Relaxed structures: amorphous Hf oxynitride with 35% N

A learned potential made each cell by melting and quenching, and DFT then relaxed it at 0 K.

A cell of the glass, with its volume free (Hf37N22O41), relaxed in r2SCAN+rVV10:
100
Lattice="10.9457 0 0 0 10.9457 0 0 0 10.9457" pbc="T T T"
N 3.666 2.294 0.026
Hf 2.296 6.005 0.036
Hf 4.958 8.228 0.023
N 0.64 9.286 0.042
Hf 6.852 5.381 0.163
O 6.826 7.504 0.168
O 2.855 7.937 0.444
Hf 5.765 1.974 0.512
Hf 9.368 2.985 0.631
O 7.199 0.524 0.75
Hf 3.28 0.328 0.85
Hf 1.826 3.034 0.929
N 7.15 3.393 0.904
N 1.315 0.919 0.969
O 4.874 9.992 1.01
O 9.106 8.021 1.122
N 0.671 6.594 1.496
O 2.602 4.819 1.696
Hf 9.656 6.108 1.823
Hf 1.241 8.624 1.878
N 9.68 1.454 2.031
Hf 7.289 7.868 2.144
N 5.095 7.711 2.236
O 4.609 1.325 2.296
O 9.495 4.188 2.347
N 7.168 5.791 2.357
O 2.704 9.976 2.494
Hf 8.069 0.399 2.612
Hf 0.501 0.804 2.825
O 1.303 2.763 2.911
O 6.892 9.651 2.948
O 10.721 9.815 2.913
Hf 7.542 3.846 3.022
Hf 4.694 9.563 3.113
Hf 1.559 5.738 3.407
Hf 5.07 5.954 3.352
O 7.115 1.855 3.461
O 5.54 3.923 3.521
N 9.065 7.369 3.609
O 1.199 7.739 3.847
Hf 5.086 2.03 4.243
O 3.292 5.899 4.203
O 5.321 0.02 4.547
O 8.649 10.773 4.568
O 1.405 0.819 4.747
Hf 9.76 9.091 4.656
O 8.343 4.395 4.816
O 3.771 8.654 4.785
N 0.579 4.68 4.853
N 6 6.764 4.916
Hf 1.614 2.823 4.951
O 3.535 2.789 5.133
Hf 7.991 6.494 5.1
Hf 1.858 8.567 5.615
O 0.291 9.766 5.845
Hf 6.966 10.884 5.821
O 8.264 8.484 6.003
O 6.394 1.843 6.12
Hf 9.97 4.149 6.079
Hf 4.841 7.687 6.277
O 0.989 7.143 6.521
N 0.308 2.432 6.622
O 9.038 5.928 6.681
N 5.713 9.516 6.8
Hf 1.386 0.517 7.131
O 3.527 6.412 7.195
O 2.74 9.479 7.295
O 3.395 0.976 7.524
O 8.696 3.435 7.746
O 6.185 7.007 7.746
O 7.912 10.75 7.661
N 4.716 3.642 7.79
Hf 1.563 5.851 7.897
Hf 7.378 8.649 7.947
Hf 6.55 2.905 7.963
O 10.769 4.819 8.042
Hf 4.534 10.323 8.306
O 0.606 10.137 8.529
Hf 4.752 5.475 8.614
Hf 8.684 5.436 8.655
Hf 10.73 2.875 8.779
O 8.857 7.506 8.753
Hf 3.324 2.587 8.934
N 1.315 1.6 9.006
N 6.777 4.781 9.115
O 4.068 8.338 9.078
N 2.706 4.665 9.313
N 5.993 1.502 9.369
Hf 2.03 8.855 9.372
N 1.059 7.006 9.47
O 6.279 9.596 9.482
Hf 7.776 0.275 9.696
N 9.399 1.651 9.877
O 3.185 10.545 9.94
O 9.224 9.862 10.037
Hf 0.088 0.226 10.253
Hf 10.046 8.002 10.328
O 4.689 6.014 10.675
N 0.236 3.627 10.819
N 8.963 5.571 10.769

A cell of the glass, with its volume free (Hf37N22O41), relaxed in r2SCAN+rVV10:
100
Lattice="10.6592 0 0 0 10.6592 0 0 0 10.6592" pbc="T T T"
Hf 9.842 2.84 0.046
O 5.328 4.807 0.033
O 6.156 7.226 0.211
Hf 2.261 2.816 0.432
Hf 4.61 10.416 0.411
Hf 4.132 6.536 0.462
O 8.53 8.633 0.542
Hf 7.182 5.145 0.64
O 5.945 1.29 0.821
N 2.965 4.79 1.05
O 0.03 6.815 1.328
Hf 1.73 8.967 1.41
Hf 9.165 10.371 1.357
N 0.497 3.657 1.539
O 3.637 2.316 1.796
O 8.996 1.868 1.852
O 2.678 7.256 1.871
Hf 6.92 8.134 1.923
O 3.107 10.351 1.873
Hf 1.4 5.499 2.139
O 5.074 6.135 2.271
O 7.969 6.233 2.257
N 7.452 10.327 2.333
Hf 7.054 1.82 2.398
N 10.531 9.239 2.449
N 6.463 3.814 2.463
Hf 4.334 4.128 2.526
O 1.069 1.065 2.71
N 5.209 8.805 2.66
Hf 10.449 2.581 3.267
Hf 9.577 7.385 3.28
Hf 3.023 1.148 3.42
O 2.947 5.351 3.68
Hf 4.187 7.358 3.773
O 7.772 8.274 3.773
O 9.02 3.885 3.93
O 0.407 6.136 3.945
Hf 7.153 4.932 4.126
Hf 6.422 9.849 4.189
N 3.9 2.939 4.295
N 2.462 8.531 4.319
Hf 0.375 10.167 4.252
O 4.567 0.273 4.376
O 6.839 1.289 4.39
N 9.848 1.111 4.722
O 0.945 3.438 4.712
O 5.651 6.081 4.915
O 8.57 6.236 4.904
N 1.936 0.549 5.195
N 10.267 8.429 5.173
O 5.09 8.558 5.371
O 6.87 3.482 5.515
Hf 2.83 4.302 5.504
Hf 9.991 4.855 5.54
Hf 1.391 7.353 5.553
Hf 5.256 2.153 5.658
Hf 3.312 9.766 5.924
O 3.36 6.366 6.036
O 7.515 9.78 5.978
Hf 8.29 1.796 6.056
Hf 0.605 1.717 6.351
O 1.143 5.406 6.396
Hf 8.762 8.084 6.545
N 9.453 3.365 6.794
O 4.326 3.63 6.838
N 4.405 0.665 6.937
Hf 5.173 6.844 6.873
O 1.945 3.057 7.022
O 1.793 8.699 7.009
O 9.368 6.146 7.193
O 9.744 0.749 7.323
N 6.952 1.305 7.499
O 6.811 7.938 7.543
Hf 6.019 10.065 7.489
O 4.256 8.714 7.647
O 6.364 5.291 7.787
O 1.563 0.622 7.942
Hf 3.255 1.775 8.263
Hf 1.297 4.689 8.393
Hf 8.489 4.701 8.399
N 9.322 8.688 8.485
Hf 4.836 4.346 8.8
Hf 2.569 8.179 8.838
O 4.108 6.403 8.858
Hf 10.556 10.564 8.961
O 5.182 2.422 9.097
N 1.404 6.583 9.13
N 2.832 3.638 9.303
N 10.329 4.301 9.395
Hf 6.934 1.529 9.536
Hf 7.473 8.137 9.479
N 6.206 10.021 9.559
N 8.354 6.236 9.847
Hf 10.317 7.212 9.963
O 8.953 0.723 10.136
O 3.322 0.889 10.099
N 7.812 3.432 10.131
N 0.917 9.08 10.16
O 0.672 1.582 10.268
O 3.645 8.584 10.566

A cell of the glass, with its volume free (Hf37N22O41), relaxed in r2SCAN+rVV10:
100
Lattice="10.8792 0 0 0 10.8792 0 0 0 10.8792" pbc="T T T"
O 2.551 2.346 0.174
Hf 1.435 4.136 0.249
Hf 6.586 8.101 0.641
Hf 7.971 0.179 0.758
O 5.995 4.017 0.777
O 10.741 2.792 0.993
O 3.203 4.802 1.202
Hf 8.998 3.464 1.488
Hf 10.235 6.946 1.498
O 5.035 6.988 1.515
N 4.787 1.599 1.658
O 0.922 5.618 1.747
N 1.319 0.507 1.831
N 3.643 9.463 1.911
O 6.604 9.915 1.865
O 7.602 2.131 2.071
Hf 2.872 1.883 2.228
O 9.077 5.269 2.249
N 8.624 7.856 2.473
O 0.388 8.405 2.49
Hf 5.748 3.199 2.64
O 9.266 0.221 2.731
O 1.363 3.096 2.893
Hf 5.099 10.8 2.917
Hf 2.386 4.902 3.095
Hf 1.861 9.676 3.062
Hf 0.144 1.336 3.293
Hf 4.467 7.845 3.325
O 9.571 2.818 3.656
N 3.827 3.391 3.652
Hf 7.964 6.271 3.761
O 6.665 4.519 3.918
Hf 9.622 9.133 3.872
O 6.039 1.522 4.037
N 3.252 0.617 4.083
N 3.573 6.17 4.135
Hf 7.999 1.314 4.16
N 6.142 7.061 4.255
O 0.366 10.525 4.292
N 2.774 8.596 4.547
N 5.291 9.529 4.493
O 1.076 5.267 4.668
Hf 10.497 3.976 5.105
O 8.511 7.78 5.076
N 8.19 10.307 5.071
O 1.02 2.292 5.248
Hf 3.316 2.316 5.293
Hf 5.169 5.504 5.305
O 9.199 5.458 5.318
O 0.142 8.045 5.264
Hf 2.088 6.912 5.641
Hf 6.663 8.581 5.735
Hf 3.687 9.924 5.792
N 8.314 2.005 6.064
O 5.109 3.405 6.187
Hf 9.801 7.18 6.567
O 2.346 0.362 6.808
N 3.62 5.938 6.794
O 6.078 6.797 6.774
Hf 8.624 0.09 6.917
O 10.499 3.564 7.057
Hf 6.709 2.638 7.211
O 2.676 2.947 7.213
O 0.789 6.264 7.154
O 2.701 8.505 7.167
N 5.29 9.358 7.237
O 10.602 0.279 7.408
Hf 0.93 1.978 7.356
O 8.312 8.765 7.441
O 6.939 0.728 7.872
Hf 1.237 9.785 7.931
Hf 4.544 7.525 7.999
O 7.668 4.084 8.157
Hf 3.724 4.449 8.179
O 10.712 8.364 8.177
O 9.381 6.126 8.328
O 5.287 3.136 8.908
Hf 9.657 4.157 8.856
Hf 5.963 10.189 9.117
Hf 0.886 6.654 9.173
O 0.371 2.601 9.264
N 4.986 5.789 9.273
Hf 8.793 7.964 9.389
N 2.339 5.048 9.535
N 4.261 0.209 9.708
N 1.572 10.476 9.727
N 2.479 7.723 9.94
Hf 6.704 4.841 9.961
N 5.051 8.457 10.045
O 10.727 5.158 10.27
N 7.689 9.448 10.294
O 6.669 1.09 10.461
Hf 4.833 1.908 10.509
O 8.482 3.693 10.466
N 7.592 6.639 10.478
O 10.418 7.719 10.569
O 9.65 0.544 10.731
Hf 3.275 9.552 10.677
Hf 0.641 1.053 10.756
Hf 3.789 6.36 10.792

A cell of the glass, with its volume free (Hf37N22O41), relaxed in r2SCAN+rVV10:
100
Lattice="10.6481 0 0 0 10.6481 0 0 0 10.6481" pbc="T T T"
O 7.985 5.197 0.023
Hf 5.557 9.315 0.035
N 4.457 7.432 0.339
Hf 6.032 5.971 0.412
Hf 0.863 6.115 0.416
Hf 0.001 2.778 0.707
Hf 3.353 4.097 0.691
Hf 6.069 2.482 0.817
Hf 1.296 9.514 0.763
Hf 8.417 0.462 0.856
O 9.544 7.063 0.992
O 9.905 9.581 0.982
O 1.769 2.998 1.367
N 7.358 9.18 1.356
N 2.232 5.611 1.778
N 4.344 9.908 1.786
N 4.314 2.53 1.968
O 10.384 4.54 1.954
O 4.695 5.319 1.992
Hf 8.5 5.284 2.046
O 1.608 0.498 2.087
O 6.938 6.662 2.085
N 9.62 1.747 2.159
Hf 3.581 7.259 2.177
N 6.953 0.97 2.332
N 7.07 3.784 2.308
N 1.694 8.247 2.317
Hf 8.846 8.338 2.517
Hf 3.479 0.824 2.875
Hf 5.948 9.814 3.073
Hf 7.982 2.3 3.446
Hf 1.43 4.567 3.393
O 5.091 7.843 3.374
Hf 4.951 3.83 3.53
Hf 0.257 0.93 3.611
N 8.731 6.573 3.683
O 10.05 9.561 3.755
O 3.294 4.975 4.259
Hf 6.646 6.948 4.279
Hf 0.997 8.182 4.27
O 7.507 8.931 4.252
N 0.779 6.137 4.374
O 3.855 2.34 4.54
N 0.876 2.712 4.608
O 1.864 10.486 4.597
N 4.715 10.553 4.572
O 6.407 2.698 4.744
O 9.249 1.171 4.827
O 5.78 5.202 4.863
O 8.743 3.912 4.988
O 2.758 7.922 5.237
Hf 9.715 6.067 5.47
Hf 8.7 9.757 5.8
O 5.331 7.594 5.941
Hf 3.22 9.833 5.865
Hf 5.421 1.364 6.015
Hf 2.447 2.517 6.039
N 10.146 8.059 5.997
Hf 3.533 6.187 6.075
O 7.666 6.313 6.089
O 7.215 0.504 6.225
Hf 7.066 4.242 6.179
Hf 9.934 2.642 6.289
N 3.488 0.927 6.945
O 5.456 3.303 6.946
N 2.942 4.279 6.9
N 10.172 4.788 7.143
O 9.54 0.61 7.245
O 7.714 8.835 7.285
O 1.569 9.598 7.354
O 1.94 6.668 7.476
N 0.929 2.386 7.557
O 8.259 2.968 7.612
Hf 6.494 7.239 7.561
Hf 0.411 7.98 7.854
N 4.567 6.288 7.972
O 5.764 1.098 8.097
O 6.941 5.189 8.103
Hf 1.336 4.473 8.162
Hf 7.701 1.005 8.322
Hf 0.601 0.492 8.486
Hf 4.54 4.253 8.454
Hf 8.819 4.835 8.832
O 9.429 6.829 8.829
Hf 3.897 0.793 9.039
O 4.319 9.248 8.969
O 10.133 9.396 8.985
Hf 3.276 7.318 9.269
O 3.377 2.723 9.407
O 6.782 7.601 9.703
O 7.699 10.148 9.707
N 2.487 5.281 9.762
O 2.101 0.123 9.876
O 10.56 4.343 9.932
O 10.22 1.256 10.09
N 1.406 7.856 10.06
Hf 8.729 8.342 10.056
O 7.724 2.014 10.262
N 5.334 4.146 10.382
O 5.289 0.728 10.524

A cell of the glass, with its volume free (Hf37N22O41), relaxed in r2SCAN+rVV10:
100
Lattice="10.8437 0 0 0 10.8437 0 0 0 10.8437" pbc="T T T"
O 2.632 2.397 0.436
O 5.027 4.219 0.391
O 3.949 9.992 0.36
N 10.663 2.467 0.502
Hf 10.193 6.554 0.453
Hf 5.395 6.258 0.632
O 7.95 2.254 0.675
Hf 1.274 3.954 0.87
O 8.57 5.182 0.885
O 5.26 1.414 1.045
O 3.641 7.099 0.998
Hf 8.12 8.979 0.981
O 1.335 0.304 1.131
Hf 3.327 0.73 1.609
O 6.646 7.616 1.585
O 0.74 5.777 1.705
O 1.483 8.399 1.732
O 9.562 10.29 1.689
Hf 7.206 1.248 2.146
N 9.3 7.587 2.079
O 6.79 10.122 2.078
Hf 10.646 1.341 2.218
O 2.951 4.633 2.171
Hf 4.84 3.55 2.443
N 5.997 5.314 2.556
Hf 2.323 6.713 2.627
Hf 7.936 6.044 2.666
O 0.774 3.01 2.803
Hf 10.534 8.961 2.963
N 3.454 2.071 3.192
Hf 5.561 9.048 3.327
N 3.812 10.236 3.258
N 8.933 1.516 3.459
N 6.224 2.314 3.603
O 4.165 7.399 3.712
O 0.598 10.841 3.846
Hf 2.248 3.597 4.051
O 1.223 8.095 4.141
O 8.432 4.798 4.154
O 1.727 5.601 4.307
O 7.025 7.365 4.295
Hf 5.37 6.007 4.439
Hf 4.667 1.077 4.61
N 4.286 4.307 4.555
N 9.259 9.348 4.562
Hf 2.34 9.814 4.574
Hf 7.935 2.862 4.729
N 5.955 10.257 4.837
Hf 9.604 0.375 5.137
O 9.93 6.753 5.42
O 9.872 3.152 5.701
O 2.913 0.338 5.849
Hf 1.264 6.871 5.846
Hf 8.361 8.073 5.835
N 2.184 3.126 6.034
O 2.862 8.472 6.079
N 7.93 1.246 6.268
Hf 9.329 5.077 6.313
O 7.313 4.016 6.409
O 5.276 6.046 6.53
O 5.099 1.441 6.579
Hf 3.725 4.384 6.561
O 10.696 0.73 6.815
Hf 6.312 10.38 6.86
N 6.37 8.353 7.012
Hf 0.491 2.846 7.121
N 2.722 6.051 7.112
N 0.172 4.927 7.41
O 8.199 6.411 7.486
O 0.524 7.718 7.508
Hf 4.198 7.769 7.473
Hf 6.534 2.429 7.622
N 8.795 9.372 7.561
Hf 3.003 0.338 7.91
Hf 8.962 0.581 8.148
Hf 6.487 5.295 8.094
N 4.946 3.829 8.159
N 4.601 9.882 8.224
O 1.785 1.988 8.591
N 6.958 0.78 8.723
O 9.933 2.321 8.82
Hf 1.412 6.027 8.78
Hf 7.42 8.088 8.793
Hf 10.736 8.928 8.916
O 7.59 3.81 8.988
O 3.223 7.475 9.207
N 1.695 10.09 9.193
O 4.169 1.4 9.258
N 6.098 6.633 9.544
O 9.962 10.683 9.784
Hf 3.884 3.312 9.885
O 2.402 4.657 9.971
Hf 5.412 10.808 9.959
Hf 0.728 1.057 10.073
N 0.749 7.522 10.13
O 10.694 4.874 10.23
O 9.036 7.971 10.159
O 6.861 9.389 10.252
Hf 9.043 3.5 10.418
Hf 2.496 8.605 10.705

A cell of the glass, with its volume free (Hf37N22O41), relaxed in r2SCAN+rVV10:
100
Lattice="10.7602 0 0 0 10.7602 0 0 0 10.7602" pbc="T T T"
Hf 5.601 5.08 0.114
N 6.171 7.127 0.12
Hf 10.567 7.19 0.118
Hf 7.004 1.855 0.204
O 8.749 6.18 0.243
N 0.015 1.066 0.33
Hf 6.132 9.451 0.336
O 1.914 3.102 0.39
O 7.501 3.97 0.497
O 3.749 5.505 0.852
Hf 9.294 10.368 0.967
O 1.648 10.214 1.169
O 0.107 5.466 1.402
N 3.882 8.259 1.542
O 8.404 1.467 1.611
Hf 1.949 4.904 1.605
O 7.848 8.793 1.628
O 3.27 1.321 1.654
O 5.643 2.369 1.759
Hf 9.217 4.266 1.834
Hf 1.267 1.573 1.887
Hf 7.38 6.81 1.855
O 0.021 8.174 1.934
N 5.923 5.309 2.162
O 5.933 10.348 2.201
Hf 2.031 8.774 2.462
O 10.539 2.954 2.682
Hf 4.358 6.68 2.767
Hf 4.692 0.904 2.947
N 2.237 6.463 2.943
O 2.221 3.403 2.965
N 8.908 6.041 3.097
O 9.275 10.207 3.092
O 6.166 7.752 3.345
N 8.155 3.43 3.534
Hf 6.177 3.711 3.521
O 3.369 10.202 3.533
Hf 9.219 1.538 3.613
Hf 7.345 9.609 3.622
O 0.652 0.906 3.684
Hf 9.934 7.739 3.847
O 7.389 0.777 4.263
O 5.129 2.089 4.519
N 1.393 8.743 4.559
Hf 1.152 3.017 4.72
N 6.416 5.169 4.864
Hf 1.835 6.568 4.929
Hf 8.672 4.965 4.974
N 3.967 7.107 4.977
N 8.297 8.306 4.956
Hf 3.689 9.144 5.207
O 5.642 9.849 5.202
N 10.473 6.455 5.403
Hf 6.47 7.072 5.351
O 9.761 0.941 5.547
N 10.135 3.624 5.716
N 2.128 4.549 5.698
Hf 0.694 10.538 5.706
Hf 6.269 0.914 5.996
N 1.813 1.547 6.014
O 7.276 2.812 6.414
O 7.977 6.172 6.602
O 3.088 9.858 6.901
Hf 9.149 2.163 7.046
O 5.367 7.269 7.033
Hf 9.53 7.546 6.978
O 4.462 4.064 7.124
Hf 3.777 5.93 7.079
N 10.409 9.407 7.142
O 7.8 0.42 7.236
Hf 0.62 4.914 7.241
O 1.944 6.647 7.207
Hf 2.97 2.547 7.317
N 4.959 1.447 7.573
Hf 6.059 3.24 7.995
O 9.93 3.679 8.229
O 8.007 8.331 8.232
N 1.805 3.794 8.439
O 10.277 1.071 8.479
Hf 8.942 10.118 8.546
O 10.08 6.24 8.595
Hf 4.037 10.437 8.594
Hf 6.375 7.278 8.753
O 6.765 5.154 8.921
O 7.735 2.633 9.089
O 4.343 6.13 9.07
N 2.512 1.184 9.176
N 5.207 8.902 9.292
Hf 8.691 4.663 9.524
Hf 0.488 2.618 9.606
O 2.646 9.18 9.57
O 5.178 3.24 9.939
Hf 1.075 10.368 9.951
N 10.17 9.174 10.168
Hf 3.582 7.557 10.38
N 7.719 10.633 10.363
O 5.096 0.564 10.473
Hf 3.688 2.073 10.628
O 1.711 6.825 10.639
O 9.951 3.666 10.722
